Relaxed structures: amorphous Sn46Mg21Ga18In15 oxide

A learned potential made each cell by melting and quenching, and DFT then relaxed it at 0 K.

A cell of the glass, with its volume free (Ga7In5Mg8O60Sn17), relaxed in r2SCAN+rVV10:
97
Lattice="10.6885 0 0 0 10.6885 0 0 0 10.6885" pbc="T T T"
O 0.436 0.568 0.014
O 8.069 4.039 0.138
Sn 6.387 10.25 0.113
O 7.841 1 0.196
O 0.365 3.603 0.153
O 1.475 8.052 0.742
O 2.725 10.241 0.937
O 6.619 6.574 1.02
In 3.668 1.427 1.104
O 2.28 5.422 1.177
O 9.337 5.845 1.554
O 5.412 9.292 1.56
Sn 3.265 8.476 1.685
O 6.154 3.357 1.828
Sn 1.506 3.793 1.93
Sn 7.5 4.924 1.853
O 1.902 1.871 2.075
Mg 10.532 7.505 2.076
O 10.385 9.495 2.314
O 4.317 7.04 2.502
Mg 1.212 0.083 2.591
Sn 6.252 7.789 2.632
O 4.81 1.096 2.927
O 8.162 1.178 3.292
O 0.092 3.945 3.348
O 8.059 8.382 3.334
O 2.994 3.861 3.393
Ga 9.162 10.239 3.412
Sn 6.344 2.246 3.517
O 6.445 5.832 3.468
O 2.63 9.36 3.473
O 7.968 3.723 3.731
O 0.896 6.82 3.654
In 4.181 5.475 3.796
O 0.049 0.879 4.081
Sn 9.599 2.508 4.25
O 5.542 8.776 4.3
In 4.249 10.46 4.452
O 5.192 3.674 4.758
Ga 7.432 5.138 4.915
Mg 1.851 8.077 4.917
Sn 0.355 5.398 4.98
O 9.065 6.131 5.011
Sn 3.199 3.02 5.327
O 9.082 9.824 5.262
O 2.867 1.078 5.4
O 6.181 1.353 5.415
O 3.623 6.804 5.357
Sn 8.307 8.013 5.378
O 10.086 3.77 5.822
O 2.082 4.551 5.831
O 6.8 6.65 5.949
Mg 10.595 0.297 6.062
O 9.001 1.554 6.054
Sn 5.151 7.911 6.121
Mg 7.555 0.235 6.38
O 0.909 6.82 6.351
O 1.134 9.478 6.374
O 3.955 9.565 6.437
O 7.358 4.161 6.495
Ga 5.955 2.838 6.643
O 6.826 9.04 6.611
O 4.196 3.006 7.125
Mg 2.643 6.089 7.119
Ga 2.479 10.654 7.114
O 9.155 7.737 7.287
Sn 8.9 2.987 7.431
Mg 8.184 5.884 7.442
O 1.257 1.355 7.593
Ga 0.395 8.129 7.657
O 4.614 7.103 7.898
O 7.044 2.236 8.086
O 8.356 10.423 8.118
O 9.352 4.661 8.373
O 2.098 7.71 8.502
Sn 7.623 8.593 8.511
O 2.521 5.052 8.785
Ga 3.88 8.598 8.824
Mg 3.751 3.621 8.916
O 7.325 6.691 8.946
O 2.871 10.167 8.934
O 9.738 1.996 8.979
O 0.003 9.351 9.084
O 5.719 9.206 9.212
Sn 1.003 2.122 9.48
O 5.362 4.269 9.694
Sn 9.335 0.091 9.824
O 0.02 6.577 9.77
In 5.545 6.28 9.883
O 2.823 2.433 10.106
Sn 1.985 6.405 10.129
In 6.638 2.694 10.187
Ga 1.479 9.682 10.213
Sn 9.694 5.034 10.335
O 5.236 1.155 10.523
O 3.859 7.506 10.48
O 8.123 9.147 10.468

A cell of the glass, with its volume free (Ga6In6Mg8O60Sn17), relaxed in r2SCAN+rVV10:
97
Lattice="10.6034 0 0 0 10.6034 0 0 0 10.6034" pbc="T T T"
O 5.939 3.554 0.037
O 1.729 10.208 0.081
O 3.122 2.52 0.289
O 1.019 4.695 0.382
O 0.398 7.68 0.623
O 6.772 8.095 0.585
O 4.056 5.711 0.871
O 8.011 5.784 0.961
Mg 7.143 10.035 1.213
O 9.304 10.327 1.164
In 3.485 0.693 1.319
Sn 4.295 3.789 1.251
Mg 7.445 3.972 1.298
In 4.709 7.802 1.314
Sn 9.396 1.642 1.78
O 7.381 1.595 1.989
O 0.729 2.117 2.025
Sn 0.722 4.142 2.234
Mg 7.597 7.133 2.242
O 5.323 9.746 2.206
Ga 1.144 7.563 2.274
O 9.175 3.69 2.355
O 4.57 2.192 2.539
O 2.974 7.815 2.64
O 2.722 4.069 2.784
O 6.233 4.104 3.021
O 2.525 0.379 3.082
O 0.746 5.973 3.083
O 5.79 7.035 3.071
O 7.889 8.789 3.213
O 0.643 8.943 3.345
Sn 6.313 2.034 3.645
O 9.605 0.859 3.79
Mg 9.534 9.458 3.944
Sn 6.035 9.056 4.04
In 1.019 1.475 4.107
Sn 2.567 9.256 4.123
Ga 3.636 3.234 4.194
Mg 2.441 5.967 4.186
O 0.225 3.605 4.342
Ga 9.006 4.011 4.253
Sn 6.074 5.586 4.515
O 8.146 5.648 4.489
O 6.885 0.287 4.66
O 4.131 5.044 4.692
O 7.806 2.766 4.918
O 4.361 9.784 4.879
O 4.939 2.277 5.12
O 2.349 7.639 5.246
O 2.373 2.605 5.475
O 6.226 7.536 5.491
O 1.802 10.578 5.545
Sn 8.516 1.047 5.696
O 9.542 9.878 5.979
O 1.844 5.262 6.116
In 3.812 0.9 6.305
Ga 0.806 3.686 6.258
Mg 8.92 6.063 6.292
O 10.346 1.77 6.363
O 9.644 4.344 6.65
Mg 3.755 4.965 6.649
O 10.2 7.427 6.62
O 5.855 5.024 6.652
Sn 1.517 7.146 6.973
Sn 0.664 0.166 7.194
Sn 5.799 7.115 7.412
O 7.706 0.523 7.495
O 3.806 6.828 7.456
In 8.68 8.778 7.56
O 4.307 9.871 7.582
O 7.812 6.781 7.698
O 5.192 1.89 7.96
O 1.405 8.993 8.02
O 2.317 0.944 8.104
O 0.924 3.364 8.195
O 6.575 8.798 8.287
O 7.788 3.074 8.42
O 3.818 4.154 8.484
Sn 5.85 0.077 8.649
Sn 5.851 3.754 8.572
Sn 9.663 3.796 8.644
O 9.999 0.125 8.813
O 1.557 6.34 8.817
Mg 2.529 2.692 9.073
Sn 2.987 9.7 9.147
Ga 8.434 1.283 9.156
O 5.913 5.92 9.186
O 9.4 5.589 9.374
In 3.54 6.059 9.484
O 9.152 8.283 9.538
Sn 7.694 6.812 9.879
O 7.166 0.396 10.093
O 3.654 8.048 10.103
O 4.443 0.038 10.188
Ga 0.348 6.159 10.165
O 9.36 2.439 10.354
Sn 10.49 9.506 10.419

A cell of the glass, with its volume free (Ga7In5Mg8O62Sn18), relaxed in r2SCAN+rVV10:
100
Lattice="10.8012 0 0 0 10.8012 0 0 0 10.8012" pbc="T T T"
O 8.997 2.543 0.089
O 0.947 6.084 0.148
O 8.499 6.327 0.125
Sn 1.188 8.077 0.134
Sn 8.725 8.46 0.099
O 9.126 10.407 0.562
O 5.086 6.036 0.744
O 6.292 0.789 0.782
O 2.712 4.313 0.873
O 6.947 4.05 1.152
Sn 4.8 7.984 1.229
O 1.191 9.794 1.268
O 10.207 4.458 1.429
O 2.787 7.773 1.432
O 6.848 8.452 1.369
O 3.964 2.079 1.585
O 10.008 8.149 1.64
O 0.016 1.364 1.66
In 4.83 4.012 1.695
O 4.298 9.895 1.787
Ga 9.642 2.779 1.864
Ga 1.223 4.941 1.886
Mg 1.991 1.69 1.977
Mg 9.511 6.261 2.066
Sn 10.235 10.208 2.24
Ga 5.096 0.725 2.303
Ga 2.615 9.511 2.485
O 1.463 3.407 3.031
O 0.544 6.263 2.96
O 8.015 6.722 3.288
O 5.143 7.521 3.338
O 2.687 0.426 3.418
O 8.737 2.367 3.381
Sn 7.05 8.512 3.364
O 5.954 2 3.469
O 8.566 9.926 3.493
Mg 7.518 0.858 3.844
O 4.725 4.366 3.775
O 5.989 10.268 3.794
O 2.015 8.763 4.068
O 0.122 10.706 4.068
Sn 1.034 7.179 4.614
O 2.614 5.725 4.718
Sn 4.771 6.119 4.706
O 9.799 4.782 4.804
Ga 5.179 2.797 4.93
Sn 1.99 3.665 4.888
O 9.911 7.849 4.894
Sn 9.386 2.86 5.191
Sn 8.573 6.295 5.151
O 3.415 2.367 5.287
Sn 2.055 10.679 5.266
O 6.619 5.608 5.447
O 6.958 8.475 5.441
Sn 9.68 9.908 5.461
O 8.598 0.882 5.633
O 0.452 2.401 5.671
Sn 5.46 9.956 5.773
O 3.583 9.623 5.977
O 5.711 1.082 6.252
O 0.669 9.905 6.443
O 4.192 6.741 6.516
O 1.09 7.127 6.621
O 8.129 3.25 6.686
O 5.336 3.609 6.723
O 1.874 4.277 6.779
Ga 2.496 5.992 6.918
O 2.408 1.004 7.176
Mg 7.431 1.457 7.152
O 8.421 6.222 7.17
O 9.149 9.222 7.237
Mg 4.126 2.071 7.395
Sn 6.888 4.752 7.357
In 7.513 8.078 7.634
O 5.696 9.226 7.668
In 0.963 2.585 7.802
Mg 0.236 8.568 7.843
In 4.374 7.69 8.432
O 6.091 6.272 8.648
O 0.277 0.86 8.817
O 2.875 6.217 8.76
Sn 2.191 0.111 9.02
O 7.144 1.168 9.009
O 2.884 3.108 8.952
O 4.234 0.728 9.12
O 2.044 8.927 9.133
O 0.293 4.035 9.191
O 7.633 4.186 9.25
O 7.409 8.822 9.543
O 10.384 8.264 9.71
In 5.956 10.357 9.741
Sn 2.063 4.756 9.818
O 4.701 8.688 10.172
O 5.186 3.314 10.274
Mg 9.549 4.528 10.257
Ga 3.746 2.107 10.408
Mg 10.197 1.012 10.506
Sn 6.699 5.527 10.505
Sn 7.011 2.426 10.567
O 2.174 1.134 10.765

A cell of the glass, with its volume free (Ga7In7Mg8O63Sn17), relaxed in r2SCAN+rVV10:
102
Lattice="10.8717 0 0 0 10.8717 0 0 0 10.8717" pbc="T T T"
O 1.921 8.997 0.088
O 7.286 9.722 0.161
O 2.379 0.926 0.535
O 7.991 1.894 0.48
O 7.771 7.19 0.518
O 2.272 4.602 0.626
In 5.848 2.246 0.786
O 4.047 7.149 0.82
Sn 4.232 5.04 0.936
O 0.118 2.255 1.001
O 6.137 4.485 1.123
O 9.855 10.027 1.137
In 6.036 8.182 1.207
O 10.568 5.045 1.524
Sn 7.8 5.479 1.508
Sn 8.134 0.023 1.659
Mg 9.334 2.914 1.669
O 4.187 2.977 1.723
In 0.62 0.37 1.796
Sn 2.743 8.438 1.835
O 6.282 0.7 2.148
Sn 1.486 5.076 2.434
O 4.585 9.038 2.499
O 1.381 7.125 2.567
O 6.549 6.535 2.793
O 1.848 9.891 2.843
O 9.016 1.301 2.867
O 8.45 4.184 2.899
O 3.683 5.509 2.893
O 7.343 9.325 3.009
O 2.017 3.295 3.203
Sn 5.655 10.319 3.59
Sn 3.859 2.682 3.681
O 0.505 1.168 3.924
Ga 5.199 5.848 3.967
O 9.348 6.783 3.958
O 4.373 0.817 4.086
Mg 7.573 7.668 4.185
O 0.485 5.129 4.256
Sn 0.421 7.267 4.414
O 5.208 3.969 4.481
Sn 9.287 4.861 4.633
O 10.672 9.107 4.83
In 9.434 1.205 4.87
In 1.415 10.48 4.877
O 5.604 7.313 5.012
In 1.126 3.026 5.058
O 2.174 7.016 5.309
O 7.391 5.105 5.43
O 7.5 1.894 5.461
O 2.952 2.138 5.528
O 9.965 3.151 5.49
O 5.98 10.064 5.59
O 3.068 9.753 5.78
Mg 4.107 0.532 6.109
Sn 6.32 3.462 6.14
O 8.009 7.85 6.23
O 9.809 5.535 6.641
Mg 9.673 8.92 6.593
O 9.036 10.793 6.553
O 0.654 0.794 6.654
Sn 6.026 8.112 6.808
Sn 7.107 0.426 6.897
O 5.519 1.738 6.932
Sn 2.489 8.174 6.884
Ga 8.093 6.001 7.024
O 1.48 3.599 7.115
O 0.444 8.095 7.236
O 4.807 4.305 7.365
Ga 1.987 1.792 7.6
Mg 10.446 3.89 7.599
O 4.285 7.696 7.614
O 7.564 4.072 7.821
O 3.476 0.767 8.04
O 6.514 9.638 8.019
Ga 10.387 0.528 8.223
O 6.735 6.57 8.152
O 9.624 2.257 8.383
In 2.724 4.861 8.36
O 2.23 9.458 8.527
Mg 4.719 2.221 8.688
Ga 5.907 4.957 8.75
O 2.181 6.813 8.765
O 7.357 0.921 8.854
O 10.038 9.706 9.029
O 1.057 1.225 9.186
O 3.06 3.073 9.342
Sn 0.734 8.317 9.256
Sn 8.043 2.756 9.468
O 0.493 4.269 9.466
Mg 3.909 7.503 9.613
O 6.081 3.283 9.71
Ga 6.175 10.415 9.702
O 4.468 5.551 9.794
Sn 3.121 10.662 9.906
O 4.959 0.905 10.22
O 10.294 7.162 10.201
O 4.682 9.248 10.182
Sn 1.519 2.706 10.574
Ga 10.405 5.348 10.589
O 8.698 4.442 10.687
Mg 9.04 8.678 10.694

A cell of the glass, with its volume free (Ga7In5Mg8O62Sn18), relaxed in r2SCAN+rVV10:
100
Lattice="10.8229 0 0 0 10.8229 0 0 0 10.8229" pbc="T T T"
Mg 0.026 8.782 0.011
O 9.759 0.9 0.187
Mg 5.006 1.786 0.168
Sn 7.292 3.747 0.157
Mg 2.583 10.576 0.175
O 0.816 3.365 0.291
O 2.048 8.445 0.312
O 9.716 6.451 0.594
O 7.204 5.714 0.73
O 6.849 8.496 0.825
O 4.713 10.73 0.927
O 4.521 7.466 1.072
Sn 2.646 6.768 1.235
O 5.675 3.269 1.312
O 1.616 0.561 1.651
Sn 2.072 2.499 1.699
O 8.537 3.566 1.797
O 7.657 0.065 1.857
O 10.466 9.036 1.942
O 2.904 4.629 2.089
Sn 8.773 5.528 2.224
Ga 6.036 7.387 2.278
Mg 8.515 9.155 2.398
O 7.921 7.291 2.691
Ga 0.39 10.542 2.706
Mg 8.447 1.811 2.831
Sn 4.692 4.034 2.807
In 5.492 0.109 2.858
O 3.698 2.225 3.04
O 1.819 6.824 3.023
O 0.925 3.077 3.194
O 5.336 5.907 3.293
O 5.949 8.936 3.423
O 10.327 5.736 3.547
O 9.954 0.752 3.557
O 6.705 1.491 3.779
Sn 1.423 4.925 3.85
In 0.29 7.903 3.957
O 7.808 5.261 4.17
O 1.178 9.769 4.193
O 9.226 8.819 4.307
O 4.197 10.694 4.633
Mg 0.111 2.089 4.744
O 5.339 3.602 4.681
Mg 8.131 7.31 4.651
O 8.818 2.743 4.75
O 2.949 5.089 5.058
In 3.703 1.914 5.235
Sn 5.981 5.462 5.273
O 3.693 7.979 5.31
Sn 5.425 9.002 5.405
Mg 2.628 9.611 5.381
In 9.182 10.496 5.427
Sn 6.944 2.368 5.539
O 0.381 4.084 5.456
Sn 9.249 4.602 5.503
O 6.526 7.337 5.682
O 7.135 10.386 5.863
O 9.237 6.537 6.014
O 1.062 7.175 6.02
O 1.892 2.063 6.123
O 10.395 1.015 6.323
Ga 2.973 6.55 6.263
O 7.262 4.227 6.438
O 5.281 1.768 6.625
O 4.718 5.469 6.803
Ga 0.754 3.226 7.215
O 4.983 9.619 7.238
O 1.97 9.719 7.208
O 9.854 9.42 7.271
O 9.713 3.92 7.368
Sn 10.293 7.478 7.352
O 7.702 1.746 7.497
Sn 6.262 0.24 7.593
Sn 0.454 0.043 7.818
Ga 8.078 3.551 8.147
O 3.321 6.994 8.17
O 1.37 4.417 8.505
O 0.491 1.888 8.618
Sn 5.077 5.765 8.714
O 9.036 6.481 8.753
Sn 2.304 8.565 8.885
O 0.564 7.508 9.021
O 6.74 4.47 9.107
O 6.088 7.38 9.387
O 6.571 10.265 9.434
O 3.751 9.757 9.574
O 1.021 10.141 9.63
In 10.708 5.442 9.791
O 9.116 3.652 9.867
O 4.205 4.522 9.902
Ga 2.456 3.992 9.996
Ga 10.437 2.331 10.19
Sn 8.009 7.255 10.327
O 8.952 9.082 10.288
O 6.922 1.832 10.381
Sn 5.264 8.998 10.537
Sn 8.015 0.074 10.724
O 1.808 5.677 10.695
O 3.114 2.228 10.784

A cell of the glass, with its volume free (Ga6In6Mg8O60Sn17), relaxed in r2SCAN+rVV10:
97
Lattice="10.732 0 0 0 10.732 0 0 0 10.732" pbc="T T T"
O 8.919 6.841 0.041
Mg 6.305 1.808 0.405
Ga 3.115 7.156 0.505
O 1.352 6.306 0.578
Sn 9.374 3.3 0.908
O 2.089 3.552 0.895
Sn 9.57 10.584 0.952
O 0.221 9.131 1.054
O 5.626 0.145 1.154
O 6.187 7.885 1.153
O 3.054 8.777 1.229
Ga 3.304 2.206 1.265
O 2.519 0.551 1.397
O 8.036 4.651 1.478
O 3.746 5.671 1.461
O 9.983 1.616 1.635
Sn 7.718 6.745 1.645
Sn 1.764 5.076 2.162
O 6.895 2.205 2.338
O 10.605 4.342 2.39
O 6.297 5.906 2.802
Mg 2.849 9.909 2.819
O 9.184 10.021 2.821
O 4.136 2.262 2.964
O 9.149 6.946 3.022
Sn 6.866 4.01 3.062
In 10.612 8.505 3.204
In 5.644 0.728 3.25
Mg 4.44 5.625 3.317
O 1.028 6.534 3.617
O 2.772 4.557 3.783
Sn 9.985 5.353 4.051
O 6.89 9.934 4.075
O 4.312 10.038 4.063
O 1.679 9.092 4.183
O 8.313 4.314 4.33
Ga 3.152 2.892 4.437
O 4.115 7.208 4.392
O 5.475 4.277 4.539
O 1.984 1.501 4.694
Sn 8.66 10.506 4.746
O 9.391 1.577 4.808
Sn 5.545 8.619 4.823
Sn 2.257 7.429 5.184
O 9.848 9.036 5.198
O 6.11 1.485 5.381
Ga 0.38 1.965 5.436
O 7.028 7.411 5.435
O 10.593 3.82 5.5
Mg 8.612 3.074 5.826
Mg 6.26 5.721 5.823
O 9.937 6.346 5.801
Ga 5.578 3.096 6.116
O 3.721 3.375 6.232
Mg 8.79 7.836 6.237
O 1.902 5.793 6.325
Mg 2.34 10.594 6.26
O 7.051 4.113 6.65
O 2.775 8.59 6.748
O 5.353 9.204 6.732
O 7.872 10.483 6.752
O 0.64 0.855 6.914
O 4.719 6.267 7.021
Ga 3.364 5.006 7.135
Sn 5.856 0.383 7.152
O 3.86 0.7 7.244
Sn 0.004 5.137 7.184
O 9.023 2.379 7.684
O 1.077 3.536 7.868
O 5.825 2.368 7.989
Sn 4.292 8.038 8.116
O 8.894 5.126 8.172
O 9.046 8.199 8.226
Sn 0.124 1.867 8.597
Sn 7.588 3.53 8.601
In 3.71 2.162 8.701
Sn 8.438 10.061 8.669
O 0.669 6.154 8.756
O 3.407 4.253 8.85
O 6.228 8.085 9.009
O 6.588 0.091 9.07
In 7.713 6.642 9.075
O 1.46 8.875 9.318
O 1.958 1.245 9.505
O 6.496 4.977 9.53
O 9.945 0.317 9.573
O 3.818 6.738 9.617
O 4.157 9.624 9.564
In 1.503 4.57 9.82
O 10.511 3.382 10.05
In 0.007 7.659 10.07
Mg 4.685 4.921 10.25
O 7.905 2.56 10.361
Sn 2.355 10.128 10.487
Sn 5.97 9.397 10.614
O 4.581 2.664 10.692
O 8.116 9.611 10.7
